Relaxed structures: monolayer WSi2N4 on TiSe2

The learned potential PET-MAD placed the sheet on the contact. DFT then relaxed the sheet and the contact's outer planes.

The sheet on a slab of the contact (N52Se36Si26Ti18W13), relaxed in r2SCAN+rVV10:
145
Lattice="-2.8919 10.0177 0 -7.2296 -7.5133 0 0 0 33.7583" pbc="T T F"
Se -6.748 -5.565 7.093
Se -4.338 -3.061 7.093
Se -7.712 -2.226 7.093
Se -1.928 -0.556 7.093
Se -5.302 0.278 7.093
Se -8.676 1.113 7.093
Se -2.892 2.783 7.093
Se -6.266 3.618 7.093
Se -3.856 6.122 7.093
Ti -6.266 -3.618 8.648
Ti -3.856 -1.113 8.648
Ti -7.23 -0.278 8.648
Ti -1.446 1.391 8.648
Ti -4.82 2.226 8.648
Ti -8.194 3.061 8.648
Ti -2.41 4.731 8.648
Ti -5.784 5.565 8.648
Ti -3.374 8.07 8.648
Se -4.82 -5.009 10.193
Se -2.41 -2.504 10.193
Se -5.784 -1.67 10.193
Se 0 0 10.193
Se -3.374 0.835 10.193
Se -6.748 1.67 10.193
Se -0.964 3.339 10.193
Se -4.338 4.174 10.193
Se -1.928 6.678 10.193
Se -6.743 -5.563 13.271
Se -4.333 -3.061 13.275
Se -7.709 -2.223 13.275
Se -1.925 -0.555 13.272
Se -5.297 0.281 13.275
Se -8.672 1.114 13.272
Se -2.888 2.787 13.274
Se -6.26 3.619 13.274
Se -3.854 6.123 13.275
Ti -6.262 -3.616 14.82
Ti -3.85 -1.111 14.82
Ti -7.225 -0.274 14.821
Ti -1.44 1.394 14.816
Ti -4.813 2.229 14.823
Ti -8.189 3.064 14.818
Ti -2.405 4.734 14.823
Ti -5.779 5.567 14.824
Ti -3.369 8.073 14.819
Se -7.225 -7.509 16.375
Se -8.192 -4.171 16.376
Se -5.78 -1.667 16.369
Se -9.156 -0.825 16.377
Se -3.362 0.837 16.374
Se -6.74 1.677 16.374
Se -4.332 4.178 16.381
Se -7.711 5.008 16.377
Se -5.297 7.512 16.377
N -7.114 -4.088 19.757
N -4.224 -4.085 19.756
N -8.561 -1.586 19.758
N -5.671 -1.583 19.768
N -2.781 -1.579 19.758
N -7.12 0.918 19.761
N -4.23 0.922 19.76
N -1.335 0.922 19.752
N -8.563 3.425 19.752
N -5.674 3.425 19.752
N -2.779 3.425 19.751
N -4.225 5.931 19.75
N -2.781 8.434 19.753
Si -7.117 -5.758 20.243
Si -5.67 -3.253 20.249
Si -1.334 -0.747 20.243
Si -8.565 1.755 20.244
Si -5.675 1.756 20.245
Si -2.781 1.756 20.243
Si -7.118 4.261 20.242
Si -4.226 4.26 20.238
Si -1.333 4.258 20.244
Si -5.67 6.767 20.243
Si -2.779 6.764 20.242
Si -7.118 -0.75 20.25
Si -4.226 -0.747 20.25
N -7.117 -5.758 21.979
N -5.671 -3.253 21.983
N -7.118 -0.749 21.984
N -4.226 -0.748 21.984
N -1.333 -0.747 21.979
N -8.565 1.756 21.98
N -5.673 1.756 21.981
N -2.78 1.756 21.979
N -7.118 4.261 21.978
N -4.226 4.26 21.976
N -1.334 4.259 21.98
N -5.671 6.766 21.979
N -2.78 6.765 21.978
W -5.672 -4.923 23.23
W -7.118 -2.419 23.232
W -4.225 -2.418 23.231
W -8.564 0.086 23.23
W -5.672 0.087 23.232
W -2.78 0.087 23.231
W -10.01 2.591 23.23
W -7.118 2.591 23.23
W -4.226 2.591 23.229
W -1.334 2.59 23.229
W -5.672 5.095 23.228
W -2.78 5.095 23.228
W -4.226 7.6 23.229
N -7.118 -5.757 24.48
N -5.672 -3.253 24.481
N -7.118 -0.749 24.482
N -4.226 -0.748 24.482
N -1.334 -0.748 24.48
N -8.564 1.756 24.48
N -5.672 1.757 24.48
N -2.78 1.757 24.48
N -7.117 4.261 24.48
N -4.226 4.261 24.479
N -1.335 4.26 24.48
N -5.671 6.764 24.48
N -2.78 6.764 24.48
Si -7.118 -5.757 26.215
Si -5.672 -3.253 26.216
Si -7.118 -0.748 26.216
Si -4.226 -0.748 26.216
Si -1.334 -0.748 26.215
Si -8.564 1.756 26.215
Si -5.672 1.756 26.215
Si -2.78 1.756 26.214
Si -7.118 4.261 26.214
Si -4.226 4.26 26.213
Si -1.334 4.26 26.215
Si -5.672 6.765 26.214
Si -2.78 6.765 26.214
N -7.118 -4.088 26.708
N -4.226 -4.088 26.708
N -8.564 -1.583 26.708
N -5.672 -1.583 26.709
N -2.78 -1.584 26.708
N -7.118 0.921 26.709
N -4.226 0.921 26.709
N -1.334 0.921 26.708
N -8.564 3.426 26.708
N -5.672 3.426 26.708
N -2.78 3.426 26.708
N -4.226 5.93 26.708
N -2.78 8.434 26.708
